Relaxed crystal structures

SbTeSe (C2/m), relaxed in vdW-DF3-opt2:
{"group": "C2/m", "cell": {"a": 14.025, "b": 4.172, "c": 6.797, "beta": 115.54}, "sites": [["Sb", "4i", 0.2319, 0, 0.2413], ["Te", "4i", 0.418, 0, 0.0717], ["Se", "4i", 0.1273, 0, 0.4807]]}

RhSbSe3 (Pnma), relaxed in vdW-DF3-opt2:
{"group": "Pnma", "cell": {"a": 9.017, "b": 3.841, "c": 13.016}, "sites": [["Rh", "4c", 0.1682, 0.25, 0.0466], ["Sb", "4c", -0.0029, 0.25, 0.6692], ["Se", "4c", 0.1697, 0.25, 0.4912], ["Se", "4c", 0.301, 0.25, 0.2128], ["Se", "4c", 0.4929, 0.25, 0.6022]]}

RhSbS3 (Pnma), relaxed in vdW-DF3-opt2:
{"group": "Pnma", "cell": {"a": 8.583, "b": 3.674, "c": 12.389}, "sites": [["Rh", "4c", 0.1678, 0.25, 0.0474], ["Sb", "4c", -0.0043, 0.25, 0.6712], ["S", "4c", 0.1701, 0.25, 0.4938], ["S", "4c", 0.304, 0.25, 0.2119], ["S", "4c", 0.493, 0.25, 0.6017]]}

RhSbS3 (Pnma), relaxed in r2SCAN:
{"group": "Pnma", "cell": {"a": 8.765, "b": 3.666, "c": 12.493}, "sites": [["Rh", "4c", 0.1636, 0.25, 0.0482], ["Sb", "4c", 0.0114, 0.25, 0.67], ["S", "4c", 0.1752, 0.25, 0.495], ["S", "4c", 0.2984, 0.25, 0.211], ["S", "4c", 0.4953, 0.25, 0.6015]]}

RhSbS3 (R-3), relaxed in vdW-DF3-opt2:
{"group": "R-3", "cell": {"a": 6.201, "c": 19.169}, "sites": [["Rh", "6c", 0, 0, 0.3334], ["Sb", "6c", 0, 0, 0.1186], ["S", "18f", 0.3849, 0.0007, 0.0714]]}

Pd3Sb2S6 (P-3m1), relaxed in vdW-DF3-opt2:
{"group": "P-3m1", "cell": {"a": 7.189, "c": 5.067}, "sites": [["Pd", "3e", 0.5, 0, 0], ["Sb", "2d", "1/3", "2/3", 0.5773], ["S", "6i", 0.176, 0.352, 0.2498]]}

Pd3Sb2S6 (R-3m), no spin, relaxed in vdW-DF3-opt2:
{"group": "R-3m", "cell": {"a": 7.41, "c": 18.498}, "sites": [["Pd", "9e", 0.5, 0, 0], ["Sb", "6c", 0, 0, 0.1799], ["S", "18h", -0.184, 0.184, 0.0636]]}

KSbSeS (P21/m), relaxed in vdW-DF3-opt2:
{"group": "P2_1/m", "cell": {"a": 4.508, "b": 4.129, "c": 12.434, "beta": 86.62}, "sites": [["K", "2e", 0.7607, 0.75, 0.3855], ["Sb", "2e", 0.3103, 0.25, 0.1624], ["S", "2e", 0.2687, 0.25, 0.3564], ["Se", "2e", 0.7058, 0.75, 0.1236]]}

RhSbTe2S (Pnma), relaxed in vdW-DF3-opt2:
{"group": "Pnma", "cell": {"a": 8.993, "b": 3.928, "c": 13.792}, "sites": [["Rh", "4c", 0.1815, 0.25, 0.0427], ["Sb", "4c", 0.5283, 0.75, 0.1425], ["S", "4c", 0.3386, 0.75, -0.0026], ["Te", "4c", 0.3158, 0.25, 0.2138], ["Te", "4c", 0.0086, 0.75, 0.1035]]}

TlSbSeS (P21/m), relaxed in vdW-DF3-opt2:
{"group": "P2_1/m", "cell": {"a": 4.235, "b": 4.167, "c": 12.56, "beta": 86.24}, "sites": [["Tl", "2e", 0.6944, 0.75, 0.3915], ["Sb", "2e", 0.1978, 0.25, 0.1445], ["S", "2e", 0.1971, 0.25, 0.3368], ["Se", "2e", 0.7575, 0.75, 0.1259]]}

CuSbTeS (Pnma), relaxed in vdW-DF3-opt2:
{"group": "Pnma", "cell": {"a": 6.544, "b": 4.009, "c": 15.201}, "sites": [["Cu", "4c", 0.7035, 0.75, 0.1524], ["Sb", "4c", 0.2296, 0.25, 0.0524], ["S", "4c", 0.5962, 0.25, 0.0963], ["Te", "4c", 0.0931, 0.75, 0.1782]]}

AgSbTeS (Pnma), relaxed in vdW-DF3-opt2:
{"group": "Pnma", "cell": {"a": 6.627, "b": 4.132, "c": 16.267}, "sites": [["Ag", "4c", 0.7294, 0.75, 0.1602], ["Sb", "4c", 0.2468, 0.25, 0.0493], ["S", "4c", 0.613, 0.25, 0.0797], ["Te", "4c", 0.1463, 0.75, 0.1697]]}

AgCuSb2Te2S2 (Pmn21), relaxed in vdW-DF3-opt2:
{"group": "Pmn2_1", "cell": {"a": 4.063, "b": 6.601, "c": 15.783}, "sites": [["Cu", "2a", 0, 0.5378, 0.6513], ["Ag", "2a", 0, 0.0222, 0.8463], ["Sb", "2a", 0, 0.9907, 0.061], ["Sb", "2a", 0, 0.4822, 0.4583], ["S", "2a", 0, 0.3481, 0.1125], ["S", "2a", 0, 0.8519, 0.4336], ["Te", "2a", 0, 0.1533, 0.6794], ["Te", "2a", 0, 0.6072, 0.8316]]}

AgSbTeS (C2/m), relaxed in vdW-DF3-opt2:
{"group": "C2/m", "cell": {"a": 16.814, "b": 4.136, "c": 6.339, "beta": 95.21}, "sites": [["Ag", "4i", 0.9088, 0, 0.7573], ["Sb", "4i", 0.2997, 0, 0.2505], ["S", "4i", 0.3244, 0, 0.6426], ["Te", "4i", 0.92, 0, 0.2022]]}

AgSbTeS (Pnma), relaxed in vdW-DF3-opt2:
{"group": "Pnma", "cell": {"a": 6.463, "b": 4.194, "c": 16.28}, "sites": [["Ag", "4c", 0.8609, 0.75, 0.1714], ["Sb", "4c", 0.2783, 0.25, 0.0831], ["Te", "4c", 0.7233, 0.25, 0.07], ["S", "4c", 0.2545, 0.75, 0.1805]]}

AgSbTeS (R3m), relaxed in vdW-DF3-opt2:
{"group": "R3m", "cell": {"a": 4.15, "c": 19.56}, "sites": [["Sb", "3a", 0, 0, 0], ["S", "3a", 0, 0, 0.7454], ["Ag", "3a", 0, 0, 0.4782], ["Te", "3a", 0, 0, 0.2379]]}

AgCuSb2Te2S2 (Pm), relaxed in vdW-DF3-opt2:
{"group": "Pm", "cell": {"a": 6.1, "b": 4.072, "c": 8.123, "beta": 97.21}, "sites": [["Ag", "1a", 0.2436, 0, 0.3516], ["Sb", "1a", 0.2159, 0, 0.8928], ["Te", "1a", 0.7111, 0, 0.3768], ["S", "1a", 0.8068, 0, 0.8249], ["Cu", "1b", 0.6717, 0.5, 0.7533], ["Sb", "1b", 0.7103, 0.5, 0.1216], ["Te", "1b", 0.264, 0.5, 0.6369], ["S", "1b", 0.1212, 0.5, 0.1467]]}

AgCuSb2Te2S2 (Cmc21), relaxed in vdW-DF3-opt2:
{"group": "Cmc2_1", "cell": {"a": 4.096, "b": 31.836, "c": 6.048}, "sites": [["Sb", "4a", 0, 0.0753, 0.7295], ["S", "4a", 0, 0.073, 0.1491], ["Cu", "4a", 0, 0.5416, 0.2635], ["S", "4a", 0, 0.5267, 0.6355], ["Sb", "4a", 0, 0.647, 0.2195], ["Te", "4a", 0, 0.6526, 0.7158], ["Te", "4a", 0, 0.2155, 0.2281], ["Ag", "4a", 0, 0.2153, 0.7383]]}

AgCuSb2Te2S2 (Cmc21), relaxed in vdW-DF3-opt2:
{"group": "Cmc2_1", "cell": {"a": 4.063, "b": 31.055, "c": 6.384}, "sites": [["Sb", "4a", 0, 0.097, 0.712], ["S", "4a", 0, 0.0761, 0.0908], ["Cu", "4a", 0, 0.5493, 0.1937], ["Te", "4a", 0, 0.5348, 0.5897], ["Sb", "4a", 0, 0.6488, 0.2463], ["S", "4a", 0, 0.6623, 0.8651], ["Te", "4a", 0, 0.216, 0.3194], ["Ag", "4a", 0, 0.2106, 0.7581]]}
